Relaxed surfaces of TiZr2N (C2221)

Miller indices refer to the conventional cell with roughly a = 5.6 Å, b = 9.4 Å, c = 5.1 Å. A slab's termination, or an adsorbate's site, needn't be the most stable one. Unless it was free, the lattice is the bulk crystal's, which may come from another functional.

A (131) slab (10 N, 10 Ti and 20 Zr atoms), relaxed in r2SCAN with the first 15 atoms held:
40
Lattice="7.4679 0 0 1.3755 7.4994 0 0 0 26.0637" pbc="T T F"
Zr 1.181 1.167 10.884
Zr 6.694 3.698 10.876
N 2.443 6.429 11.048
Zr 7.681 6.662 11.232
Zr 2.258 4.205 11.301
Ti 4.372 1.488 11.368
N 0.753 2.864 12.297
Ti 6.672 1.732 13.178
Zr 4.693 4.02 13.282
Zr 2.738 6.551 13.275
N 4.579 1.783 13.447
Zr 2.349 2.016 13.631
Zr 5.77 7.058 13.7
Ti 7.884 4.341 13.766
N 4.264 5.716 14.696
Zr 3.2 0.759 8.54
N 6.484 3.563 8.464
Ti 1.016 3.283 8.62
N 2.411 4.521 8.611
Zr 6.56 5.786 8.585
Zr 6.203 1.331 8.902
Zr 4.297 3.706 8.886
Ti 2.241 6.355 9.042
N 6.109 7.498 9.892
Ti 4.579 6.382 10.819
Zr 4.837 1.926 15.646
Ti 2.743 4.583 15.622
Zr 8.211 6.87 15.682
N 8.112 4.631 15.866
Zr 0.469 2.406 16.103
Zr 5.84 4.857 16.081
Ti 3.916 7.196 16.132
N 6.373 1.06 17.068
Ti 6.149 7.441 17.874
Zr 2.924 2.159 18.045
Zr 8.287 4.778 18.041
Ti 5.897 2.563 18.301
Zr 0.509 0.238 18.367
Zr 3.934 5.313 18.43
N 4.111 7.477 18.362

A (201) slab (20 N, 20 Ti and 40 Zr atoms), relaxed in r2SCAN with the first 22 atoms held:
80
Lattice="7.4679 0 0 -3.3839 14.5474 0 0 0 27.3657" pbc="T T F"
Zr 5.273 3.751 11.445
Zr 3.582 11.024 11.445
N 4.959 0.056 12.446
N 3.268 7.33 12.446
Zr 1.019 1.199 13.447
Zr -0.673 8.473 13.447
Zr 4.794 6.045 13.479
Zr 3.102 13.319 13.479
Ti 5.296 1.724 13.694
Ti 2.996 3.551 13.671
N 5.089 3.825 13.683
Ti 3.604 8.998 13.694
Ti 1.305 10.824 13.671
N 3.397 11.099 13.683
Zr -0.149 4.041 13.887
Zr 1.762 6.539 13.918
Zr -1.841 11.314 13.887
Zr 0.07 13.813 13.918
N 1.448 2.845 14.919
N -0.244 10.118 14.919
Zr 4.975 3.988 15.92
Zr 3.283 11.261 15.92
Zr 6.496 3.056 8.53
Zr 4.647 0.415 8.6
N 2.923 5.596 8.634
Zr 2.744 7.761 8.622
Zr 4.74 10.198 8.601
N 1.271 12.749 8.616
N 3.068 1.668 8.773
Ti 3.231 3.583 8.939
Ti 0.898 5.39 8.917
Ti -0.775 12.577 8.899
Zr 3.529 12.878 8.916
Zr 1.172 0.914 8.99
Zr 5.189 5.747 8.954
Zr -0.353 8.235 9.011
Ti 1.544 10.773 9.019
N -0.681 4.602 10.006
N -2.331 11.826 10.022
Zr 0.832 3.289 11.03
Zr 2.899 5.687 11.018
Zr -0.811 10.523 11.029
Zr 1.223 12.947 11.007
Ti 4.797 8.067 11.145
Ti 6.468 0.777 11.151
N 1.127 1.052 11.179
N -0.561 8.299 11.216
Zr 3.388 1.227 11.283
Ti -0.39 6.223 11.28
Ti -2.085 13.493 11.266
Zr 1.683 8.514 11.385
Zr 2.955 1.565 15.997
Ti -0.489 6.299 16.096
Zr 1.252 8.855 16.078
Ti -2.189 13.578 16.081
Ti 1.834 4.474 16.204
N 1.597 6.608 16.176
Ti 0.113 11.775 16.217
N -0.123 13.883 16.162
Zr -0.072 2.129 16.348
Zr 3.842 6.828 16.33
Zr 2.101 14.164 16.345
Zr -1.772 9.4 16.357
N 3.733 12.961 17.333
N 5.44 5.662 17.361
Ti 0.082 0.115 18.441
Ti 5.244 1.938 18.374
Zr -0.59 4.339 18.429
Zr 1.476 6.63 18.362
Ti 3.57 9.255 18.409
Zr -2.308 11.671 18.429
Zr -0.255 14.031 18.364
Ti -1.63 7.373 18.455
N 1.753 8.643 18.558
N -0.217 2.132 18.72
Zr 1.954 2.481 18.722
Zr 3.995 4.885 18.81
N -1.891 9.408 18.763
Zr 0.22 9.944 18.754
Zr 2.274 12.387 18.834

A (110) slab (6 N, 6 Ti and 12 Zr atoms), relaxed in r2SCAN with the first 8 atoms held:
24
Lattice="5.1211 0 0 0 5.4354 0 0 0 27.8538" pbc="T T F"
N 1.28 0.172 12.326
Zr 5.088 3.781 12.336
Ti 2.561 1.841 12.5
Ti 0 1.094 13.728
N 3.841 2.763 13.902
Zr 2.528 4.589 13.892
Zr 2.593 1.841 15.527
Zr 0.033 3.595 15.528
Zr 0.019 1.454 7.56
N 1.138 3.226 7.714
Ti 2.391 4.694 7.815
N 3.84 0.251 8.922
Ti 4.995 3.984 9.049
Zr 2.54 2.086 9.092
Zr 0.034 1.073 10.688
Zr 2.617 4.793 10.743
N 1.278 2.687 17.118
Zr 5.054 0.857 17.2
Ti 2.621 4.312 17.346
Ti 0.063 3.568 18.595
Zr 2.478 1.65 18.694
N 3.867 5.259 18.868
Zr 5.056 0.985 20.266
Zr 2.629 4.178 20.264

A (132) slab (12 N, 12 Ti and 24 Zr atoms), relaxed in r2SCAN with the first 16 atoms held:
48
Lattice="7.4679 0 0 0.3165 9.6571 0 0 0 24.9928" pbc="T T F"
Zr 3.39 9.64 11.226
Ti 3.096 3.008 11.343
Zr 3.299 6.444 11.303
N 1.069 6.425 11.599
N 4.896 8.003 11.561
Ti 6.444 6.592 11.817
Zr 6.287 3.154 11.904
Zr 6.422 9.618 11.886
Zr 1.253 4.754 13.088
Zr 1.162 1.558 13.166
Ti 1.276 7.779 13.205
N 2.759 3.117 13.423
N 6.401 1.539 13.462
Ti 4.308 1.706 13.68
Zr 4.286 4.732 13.749
Zr 4.467 7.925 13.767
Zr 7.137 6.628 7.626
N 1.475 8.1 7.724
Zr 7.314 9.613 7.714
Ti 7.138 3.129 7.869
N 5.003 6.571 8.07
Zr 2.557 0.111 8.17
Zr 2.697 3.213 8.232
Ti 2.984 6.763 8.197
Zr 5.102 1.671 9.446
Zr 5.164 4.849 9.358
Ti 5.267 8.022 9.471
N 2.869 1.64 9.721
N 6.729 3.232 9.76
Ti 0.779 1.77 9.983
Zr 0.833 4.875 9.95
Zr 0.959 8.018 10.056
Zr 6.84 6.292 15.031
Zr 6.843 9.534 15.027
Ti 6.55 2.888 15.05
N 0.949 7.888 15.231
N 4.58 6.304 15.346
Ti 2.477 6.44 15.514
Zr 2.356 3.158 15.626
Zr 2.523 9.49 15.621
Ti 4.882 7.766 16.676
Zr 4.815 4.71 16.853
N 2.398 1.466 17.004
Zr 4.605 1.558 16.986
Ti 0.405 1.653 17.172
N 6.23 3.027 17.292
Zr 0.307 4.567 17.304
Zr 0.57 7.869 17.31

A (131) slab (10 N, 10 Ti and 20 Zr atoms), relaxed in r2SCAN with the first 15 atoms held:
40
Lattice="7.4679 0 0 1.3755 7.4994 0 0 0 26.1134" pbc="T T F"
N 6.401 1.07 11.417
Ti 6.227 7.438 12.297
Zr 2.873 2.227 12.402
Zr 0.918 4.758 12.395
N 4.135 7.489 12.567
Zr 0.53 0.222 12.751
Zr 3.95 5.264 12.819
Ti 6.064 2.548 12.886
N 2.444 3.923 13.816
Ti 0.896 2.791 14.696
Zr 3.054 0.111 14.794
Zr 6.385 5.08 14.801
N 6.271 2.842 14.966
Zr 4.041 3.075 15.149
Zr 6.087 0.618 15.218
N 4.66 1.837 7.636
Zr 4.69 4.046 7.649
Zr 2.756 6.596 7.684
Ti 6.691 1.78 7.776
Zr 5.786 7.12 8.011
Zr 2.443 1.915 8.064
Ti 7.945 4.426 8.189
N 4.303 5.75 8.989
Ti 2.753 4.617 9.911
Zr 8.222 6.92 9.942
Zr 4.852 1.929 10.031
N 8.127 4.642 10.179
Zr 5.872 4.879 10.312
Zr 0.451 2.406 10.418
Ti 3.956 7.228 10.47
Ti 2.094 5.376 15.297
N 5.941 6.749 16.195
Ti 4.339 5.687 17.026
Zr 1.049 0.406 17.208
Zr 6.409 2.97 17.214
Ti 4.155 0.779 17.424
N 2.302 5.7 17.549
Zr 7.54 5.948 17.473
Zr 2.266 3.521 17.677
N 0.703 2.317 18.02

A (201) slab (10 N, 10 Ti and 20 Zr atoms), relaxed in r2SCAN with the first 16 atoms held:
40
Lattice="7.4679 0 0 1.6919 7.2737 0 0 0 26.3647" pbc="T T F"
Zr 4.486 1.554 11.006
Zr 2.575 4.053 10.974
Ti 1.34 1.064 11.221
N 6.715 1.338 11.21
Ti 8.2 6.512 11.198
Zr 7.01 3.559 11.414
Zr 5.01 5.986 11.445
N 8.537 4.843 12.446
Zr 6.531 1.264 13.447
Zr 2.666 6.039 13.479
Ti 4.688 3.723 13.671
Ti 6.988 5.549 13.694
N 4.896 5.823 13.683
Zr 3.499 0.77 13.887
Zr 1.498 3.197 13.918
N 5.025 2.055 14.919
Zr 5.996 7.047 8.503
N 6.516 3.337 8.568
N 2.706 4.108 8.589
Zr 8.053 4.64 8.63
Ti 2.452 2.079 8.869
Ti 4.735 3.918 8.928
Zr 3.13 6.343 8.936
Zr 6.845 1.361 8.982
N 2.867 0.38 9.996
Zr 4.73 5.734 15.919
Zr 6.619 3.243 15.989
Ti 1.219 0.935 16.112
Ti 3.505 2.766 16.236
N 1.392 3.017 16.162
Zr 5.426 0.395 16.343
Zr 1.683 5.236 16.363
N 3.213 6.558 17.366
Zr 3.137 0.416 18.412
Zr 1.209 2.95 18.361
Ti 6.76 5.512 18.361
Ti 7.428 0.018 18.484
N 5.384 0.223 18.716
Zr 5.607 2.41 18.749
Zr 3.659 4.923 18.758

A (101) slab (12 N, 12 Ti and 24 Zr atoms), relaxed in r2SCAN:
48
Lattice="7.6245 0 0 0 9.2881 0 0 0 25.416" pbc="T T F"
Zr 1.309 6.214 7.69
Zr 1.255 3.116 7.807
Ti 1.788 9.233 7.824
N 3.077 7.76 7.875
N 6.866 6.12 8.104
Zr 4.703 6.271 8.156
Zr 4.28 3.073 8.374
Ti 4.388 9.24 8.62
Ti 7.043 4.652 9.445
Zr 6.828 1.625 9.499
Zr 6.991 7.81 9.548
N 4.617 1.511 9.883
N 0.817 3.124 9.934
Zr 2.413 7.639 10.132
Zr 2.364 1.518 10.215
Ti 2.255 4.604 10.25
Zr 4.843 6.225 11.347
Ti 5.045 0.04 11.365
Zr 4.816 3.063 11.495
N 2.614 6.132 11.723
N 6.412 7.799 11.733
Zr 0.276 3.072 12.069
Zr 0.377 6.242 12.058
Ti 0.167 0.023 12.264
Ti 2.9 4.667 13.152
Zr 2.791 7.716 13.347
Zr 2.69 1.598 13.358
N 0.453 1.488 13.693
N 4.28 3.155 13.683
Zr 5.875 7.707 13.921
Zr 5.849 1.581 14.069
Ti 5.646 4.684 14.051
Zr 0.703 6.162 15.201
Ti 0.812 9.248 15.166
Zr 0.654 2.995 15.284
N 6.074 6.155 15.533
N 2.25 7.768 15.482
Zr 3.701 3.166 15.868
Zr 3.863 6.269 15.917
Ti 3.649 0.008 15.971
Ti 6.304 4.596 16.796
Zr 6.411 7.717 17.042
N 3.826 1.476 17.312
Zr 5.989 1.627 17.26
N 7.615 3.116 17.54
Ti 1.279 4.589 17.592
Zr 1.812 7.76 17.609
Zr 1.758 1.57 17.726

A (152) slab (16 N, 16 Ti and 32 Zr atoms), relaxed in r2SCAN with the first 24 atoms held:
64
Lattice="7.4679 0 0 -0.7608 12.3805 0 0 0 26.3614" pbc="T T F"
Zr 0.122 9.685 11.141
Ti 2.399 11.918 11.05
N 0.306 11.916 11.325
Zr 5.545 12.11 11.55
Zr 1.181 1.763 11.596
N 6.084 8.176 11.859
Ti 4.372 1.984 12.133
Zr 6.694 4.247 12.08
Ti 4.535 6.895 12.503
Zr 2.258 4.662 12.594
N 2.443 6.893 12.778
Zr 0.213 7.086 13.003
Zr 2.557 9.12 13.049
N 0.753 3.153 13.312
Zr 0.602 11.605 13.533
Ti 5.747 9.341 13.586
Ti 6.672 1.872 13.956
Zr 3.634 12.019 14.047
N 4.579 1.87 14.231
Zr 2.349 2.063 14.456
Zr 4.693 4.097 14.502
N 2.128 10.51 14.765
Ti 0.416 4.318 15.039
Zr 2.738 6.581 14.986
Zr 1.029 6.775 7.808
Ti 6.268 4.869 8.011
N 4.308 9.584 8.238
Zr 4.049 7.298 8.269
Ti 6.309 9.31 8.345
N 0.264 10.478 8.619
Zr 2.127 9.572 8.663
Zr 4.376 11.743 8.777
N 2.57 5.803 8.921
Zr 3.212 1.88 9.214
Ti 0.106 12.206 9.34
Zr 6.245 2.284 9.688
Ti 1.078 4.627 9.701
N 6.45 4.54 9.899
Zr 4.136 4.704 10.025
Zr 6.485 6.827 10.129
N 4.711 0.811 10.377
Ti 2.236 7.059 10.697
Zr 4.521 9.247 10.659
Ti 0.599 9.218 15.446
Zr 5.803 6.996 15.504
N 5.976 9.218 15.683
Zr 6.075 11.446 15.882
Zr 3.704 9.376 15.95
N 4.24 5.468 16.219
Ti 1.772 11.656 16.415
Zr 4.9 1.622 16.463
Ti 2.624 4.201 16.829
Zr 0.44 2.012 17.025
N 0.577 4.238 17.251
Zr 5.838 4.46 17.351
Zr 0.782 6.433 17.353
N 6.386 0.454 17.646
Ti 3.786 6.738 17.701
Zr 6.154 8.993 17.857
Ti 4.03 11.57 18.055
Zr 1.823 9.409 18.347
Zr 2.869 1.277 18.624
N 1.972 11.539 18.625
Zr -0.271 11.808 18.712

A (133) slab (16 N, 16 Ti and 32 Zr atoms), relaxed in r2SCAN with the first 24 atoms held:
64
Lattice="9.6622 0 0 4.4642 9.6211 0 0 0 26.4459" pbc="T T F"
N 1.503 1.641 11.083
Ti 2.863 3.155 11.643
Zr 9.501 3.023 11.688
Zr 6.304 3.094 11.72
N 2.961 5.254 11.835
Zr 9.334 7.499 11.898
Ti 6.31 7.402 11.998
Zr 12.531 7.498 11.976
N 10.921 8.963 12.528
Zr 4.792 0.724 13.133
Ti 7.816 0.857 13.088
Zr 1.595 0.796 13.165
N 7.914 2.956 13.28
Zr 4.625 5.201 13.343
Ti 11.264 5.103 13.443
Zr 7.823 5.199 13.421
N 6.212 6.665 13.973
Ti 7.572 8.179 14.533
Zr 4.548 8.047 14.578
Zr 11.013 8.118 14.611
N 3.205 0.658 14.726
Zr 9.579 2.902 14.788
Ti 6.555 2.805 14.888
Zr 3.114 2.901 14.866
Zr 2.859 4.927 7.687
N 2.904 2.91 7.832
Zr 9.441 4.788 7.836
Ti 6.338 4.761 7.935
N 10.907 6.462 8.11
Zr 9.205 7.643 8.815
Zr 4.607 2.488 8.88
Zr 6.124 7.62 8.876
Ti 12.238 7.824 8.897
Zr 7.784 2.329 8.983
N 7.889 0.159 9.084
Ti 1.556 2.563 9.158
N 6.231 3.912 9.687
Zr 4.542 5.392 10.2
Ti 7.635 5.415 10.22
Zr 11.042 5.42 10.296
Zr 9.608 0.143 10.425
N 7.685 7.549 10.389
Ti 6.492 0.087 10.585
Zr 3.127 0.192 10.552
N 11.183 4.37 15.415
Ti 2.868 5.879 15.941
Zr 9.498 5.815 15.991
Zr 6.214 5.838 16.058
Ti 1.815 0.462 16.237
Zr 4.871 0.541 16.243
N 12.624 7.976 16.184
Zr 8.088 0.643 16.313
N 6.481 2.09 16.802
Zr 4.863 3.465 17.438
Ti 7.861 3.704 17.424
Zr 11.097 3.698 17.508
N 7.91 5.68 17.461
Ti 11.153 7.958 17.534
Zr 4.572 7.971 17.698
Zr 7.73 7.813 17.823
N 6.213 9.319 18.347
Ti 3.098 1.28 18.374
Zr 9.871 1.235 18.666
Zr 6.466 1.274 18.748

A (001) slab (6 N, 6 Ti and 12 Zr atoms), relaxed in r2SCAN with the first 8 atoms held:
24
Lattice="5.4354 0 0 -2.5003 4.8262 0 0 0 29.1158" pbc="T T F"
Zr 1.094 4.826 12.621
Ti 1.094 1.799 12.654
Zr 3.781 3.191 12.687
N 2.763 1.625 13.934
Zr 1.841 0 15.182
Zr -0.846 1.635 15.247
Ti 1.841 3.028 15.214
N 0.172 3.201 16.495
Zr 3.661 0.251 7.39
Zr 3.61 3.278 7.612
Ti 0.994 1.845 7.782
N 2.739 1.632 8.835
Zr -0.633 4.772 9.994
Zr 4.59 1.613 10.093
Ti 1.856 3.032 10.134
N 0.174 3.181 11.375
Ti 1.092 1.783 17.715
Zr 3.8 3.133 17.842
Zr 1.107 4.815 17.773
N 2.728 1.594 19.054
Zr 1.608 0.043 20.202
Ti 1.696 3.059 20.207
Zr 4.402 1.721 20.613
N 0.086 3.33 21.184

A (041) slab (20 N, 20 Ti and 40 Zr atoms), relaxed in r2SCAN:
80
Lattice="5.6487 0 0 0 22.4917 0 0 0 25.5739" pbc="T T F"
Zr 1.654 8.179 7.877
Ti 3.634 0.076 7.964
Zr 4.521 19.606 8.003
Zr 0.878 5.287 8.422
N 5.59 9.218 8.436
Zr 3.744 16.668 8.439
N 2.772 20.843 8.424
N 2.675 6.415 8.66
Ti 4.833 13.802 8.7
N 5.557 17.81 8.682
Ti 1.945 2.289 8.826
Zr 3.961 10.513 8.819
Zr 0.849 21.801 9.01
Zr 1.787 18.918 9.104
Zr 4.566 7.472 9.172
Ti 3.409 4.726 9.634
Ti 0.687 16.116 9.577
Zr 2.077 13.041 9.863
Zr 4.744 1.721 10.077
Zr 1.076 10.033 10.171
N 0.156 14.182 10.337
N 2.856 2.89 10.503
Zr 3.761 21.238 10.518
Ti 2.017 6.979 10.711
N 2.953 11.135 10.695
Ti 4.97 18.359 10.758
Zr 3.92 15.266 11.044
N 5.635 22.355 11.048
Zr 0.97 3.998 11.13
Zr 4.832 12.264 11.216
Zr 1.867 1.022 11.416
Ti 3.58 9.316 11.665
Ti 0.799 20.615 11.83
Zr 4.636 6.317 12.042
Zr 1.993 17.641 12.026
Zr 1.084 14.693 12.292
Zr 3.746 3.361 12.526
N 2.783 7.545 12.525
Ti 2.172 11.633 12.612
N 0.109 18.761 12.613
Ti 4.997 0.441 12.962
N 5.608 4.529 13.049
Zr 0.921 8.714 13.048
N 2.933 15.805 12.961
Zr 3.909 19.873 13.282
Zr 1.812 5.757 13.532
Zr 4.817 16.925 13.548
Ti 3.624 13.951 13.744
Ti 0.756 2.759 13.909
Zr 4.692 11.052 14.158
Zr 3.794 8.076 14.444
Zr 2.008 22.302 14.358
N 2.81 12.211 14.526
Zr 1.096 19.3 14.53
Ti 2.145 16.207 14.816
N 0.128 0.939 14.879
Ti 4.841 5.095 14.863
N 0.032 9.184 15.071
Zr 0.937 13.328 15.056
N 2.98 20.385 15.237
Zr 3.9 2.042 15.403
Zr 1.919 10.353 15.497
Zr 4.902 21.525 15.711
Ti 0.585 7.349 15.94
Ti 3.511 18.45 15.997
Zr 1.742 4.603 16.402
Zr 4.612 15.648 16.47
Zr 3.673 12.765 16.563
Ti 4.769 9.785 16.748
Zr 1.136 1.562 16.755
N 5.499 5.659 16.914
N 2.733 16.756 16.892
Ti 2.008 20.764 16.874
N 2.766 2.856 17.138
Zr 0.92 17.898 17.135
Zr 3.702 6.788 17.152
N 5.597 13.723 17.15
Ti 0.81 11.998 17.61
Zr 1.697 14.96 17.571
Zr 4.478 3.895 17.697

A (021) slab (12 N, 12 Ti and 24 Zr atoms), relaxed in r2SCAN:
48
Lattice="5.6487 0 0 0 13.8265 0 0 0 25.3205" pbc="T T F"
Ti 2.029 12.132 7.801
Zr 0.966 1.011 8.28
Zr 3.837 8.069 8.273
Zr 1.75 3.986 8.698
Zr 4.761 10.989 8.717
N 2.759 2.035 8.9
N 5.632 8.926 8.885
Ti 3.488 0.145 9.332
Ti 0.667 6.963 9.384
N 0.002 4.972 9.472
N 2.894 11.935 9.523
Zr 1.858 9.834 9.614
Zr 4.648 2.936 9.665
Zr 3.739 5.787 10.263
Zr 0.974 12.743 10.436
Ti 2.119 1.946 11.017
Ti 4.936 8.828 10.961
Zr 0.97 4.848 11.54
Zr 3.792 11.797 11.547
Zr 1.924 7.776 12.044
Zr 4.735 0.893 12.14
N 2.87 5.745 12.36
N 0.029 12.674 12.45
Ti 3.576 3.794 12.66
Ti 0.757 10.707 12.66
N 0.029 8.739 12.871
N 2.87 1.842 12.961
Zr 4.735 6.695 13.18
Zr 1.924 13.637 13.277
Zr 0.97 2.739 13.78
Zr 3.792 9.617 13.773
Ti 2.119 5.641 14.304
Ti 4.936 12.586 14.36
Zr 0.974 8.67 14.885
Zr 3.739 1.8 15.057
Zr 4.648 4.651 15.656
Zr 1.858 11.58 15.706
N 0.002 2.615 15.849
N 2.894 9.478 15.797
Ti 0.667 0.624 15.936
Ti 3.488 7.442 15.989
N 2.759 5.552 16.42
N 5.632 12.487 16.436
Zr 1.75 3.601 16.622
Zr 4.761 10.424 16.604
Zr 0.966 6.576 17.04
Zr 3.837 13.344 17.047
Ti 2.029 9.282 17.519

A (041) slab (10 N, 10 Ti and 20 Zr atoms), relaxed in r2SCAN with the first 15 atoms held:
40
Lattice="5.6487 0 0 -2.8243 11.2459 0 0 0 25.1855" pbc="T T F"
Ti 2.105 6.996 10.672
N 2.824 11.12 10.878
Zr 0.957 3.985 11.033
Zr 1.867 1.034 11.341
Ti -2.105 9.328 11.73
Zr -0.957 6.377 12.118
Zr 3.781 3.426 12.426
N 2.824 7.536 12.582
Ti 4.93 0.414 12.787
N 0 4.538 12.992
Zr 0.957 8.649 13.148
Zr 1.867 5.698 13.456
Ti 0.719 2.746 13.844
Zr -0.957 11.041 14.233
Zr -1.867 8.09 14.54
Ti 3.632 0.006 7.831
Zr 1.725 8.288 7.966
N -0.044 9.526 8.34
Zr 0.98 5.361 8.365
N 2.791 6.48 8.65
Ti 1.977 2.319 8.737
Zr -1.963 10.523 8.893
Zr -0.997 7.595 9.13
Ti 3.48 4.752 9.617
Zr 4.739 1.721 9.95
N 2.865 2.901 10.423
Zr 0.933 10.012 10.396
N 0.011 0.948 14.756
Ti -0.771 5.054 14.837
N 0.046 9.176 15.129
Zr 3.797 2.051 15.245
Zr 1.958 10.314 15.612
Ti 0.604 7.302 15.941
Zr 1.764 4.593 16.368
Zr 1.058 1.574 16.643
Ti -0.887 9.604 16.792
N -0.137 5.6 16.893
N 2.732 2.817 17.049
Zr 3.741 6.737 17.207
Zr 4.484 3.793 17.615

A (221) slab (10 N, 10 Ti and 20 Zr atoms), relaxed in r2SCAN with the first 15 atoms held:
40
Lattice="5.4354 0 0 2.5003 11.3223 0 0 0 25.5547" pbc="T T F"
Ti 6.095 10.297 10.937
Ti 6.842 7.456 10.957
Zr 6.095 4.403 11.506
Zr 1.654 1.331 11.866
Zr 3.347 9.673 12.183
N 5.263 2.523 12.417
Zr 4.341 6.719 12.598
N 5.173 10.857 12.751
Ti 4.342 0.767 13.14
Ti 3.594 3.607 13.12
Zr 6.095 9.036 13.689
Zr 1.654 5.963 14.049
Zr 0.846 2.983 14.365
N 5.263 7.155 14.6
Zr 1.841 0.029 14.781
Zr 3.948 3.442 7.641
Zr 3.324 0.429 8.137
N 2.097 4.314 8.189
N 5.066 1.682 8.315
Zr 6.821 8.769 8.356
Ti 6.156 5.612 8.824
Ti 1.389 2.645 8.888
Zr 2.995 11.145 9.303
Zr 4.225 8.052 9.672
Zr 3.351 5.052 10.026
N 2.359 9.214 10.228
Zr 4.296 2.133 10.48
N 5.161 6.222 10.539
N 2.702 4.17 15.018
Ti 3.58 8.199 15.205
Ti 4.359 5.426 15.343
Zr 3.579 2.365 15.975
Zr 7.112 10.602 16.33
Zr 6.226 7.678 16.555
Zr 1.58 4.695 16.845
N 2.778 0.396 16.878
N 2.672 8.745 17.144
Ti 1.163 1.432 17.166
Ti 4.297 9.91 17.304
Zr 3.614 6.97 17.85

A (021) slab (6 N, 6 Ti and 12 Zr atoms), relaxed in r2SCAN with the first 8 atoms held:
24
Lattice="5.6487 0 0 -2.8243 6.9132 0 0 0 24.7433" pbc="T T F"
Ti 2.105 1.897 10.94
Zr 0.957 4.874 11.517
Zr 4.692 0.865 12.127
N 2.824 5.76 12.397
Ti 3.543 3.794 12.66
N 2.824 1.827 12.923
Zr -0.957 6.722 13.193
Zr 0.957 2.713 13.803
Ti -0.788 5.157 7.762
Zr 1.04 1.03 8.168
Zr 1.929 4.011 8.696
N 2.815 1.979 8.884
Ti 3.509 0.078 9.303
N 0.049 4.978 9.492
Zr -0.942 2.88 9.631
Zr -1.884 5.819 10.367
Ti 2.087 5.627 14.314
Zr 3.71 1.784 15.021
Zr -1.043 4.631 15.655
Ti 0.612 0.575 15.915
N -0.032 2.577 15.85
N 2.733 5.542 16.419
Zr 1.71 3.574 16.62
Zr 0.902 6.455 16.958

A (121) slab (14 N, 14 Ti and 28 Zr atoms), relaxed in r2SCAN with the first 22 atoms held:
56
Lattice="7.6245 0 0 0.7452 11.9936 0 0 0 24.8088" pbc="T T F"
Ti 4.025 11.688 10.542
N 3.325 7.771 10.692
Zr 5.218 1.996 10.874
Zr 2.823 3.97 10.921
N 5.045 4.223 11.141
Ti 4.718 6.302 11.291
Zr 7.266 4.388 11.432
Zr 6.964 8.837 11.907
Ti 1.932 6.891 12.012
N 1.233 2.974 12.161
Zr 3.871 9.193 12.343
Zr 1.476 11.167 12.39
N 3.698 11.42 12.61
Ti 2.625 1.506 12.76
Zr 5.919 11.585 12.902
Zr 4.872 4.04 13.376
Ti 7.464 2.095 13.481
N 7.51 10.171 13.63
Zr 1.778 4.396 13.812
Zr 7.008 6.37 13.859
N 1.605 6.623 14.079
Ti 1.278 8.703 14.229
Zr 5.024 11.213 7.606
Ti 7.378 9.531 7.836
Zr 6.363 1.468 8.065
N 0.922 1.824 8.052
Zr 1.975 11.642 8.209
Zr 3.154 1.915 8.462
Ti 0.752 3.79 8.58
N 6.913 4.936 8.772
Zr 2.807 6.46 9.04
Ti 5.144 4.397 9.119
N 4.724 0.58 9.252
Zr 7.3 6.856 9.418
Zr 4.893 8.849 9.478
N 7.105 9.085 9.713
Ti 6.842 11.161 9.942
Zr 1.699 9.162 9.998
Zr 0.729 1.612 10.48
Zr 3.817 6.785 14.333
Zr 3.443 11.204 14.827
Ti 6.122 9.243 14.865
N 5.445 5.359 15.079
Zr 5.005 1.603 15.332
Zr 7.981 11.572 15.333
Ti 6.869 3.88 15.616
N 7.226 1.844 15.654
Zr 1.792 1.895 15.919
Ti 3.999 4.436 16.115
Zr 1.407 6.395 16.256
N 3.481 0.56 16.414
Zr 3.595 8.76 16.54
Zr 5.89 6.746 16.721
Ti 5.355 10.979 16.905
N 5.73 8.919 17.064
Zr 7.867 9.164 17.188
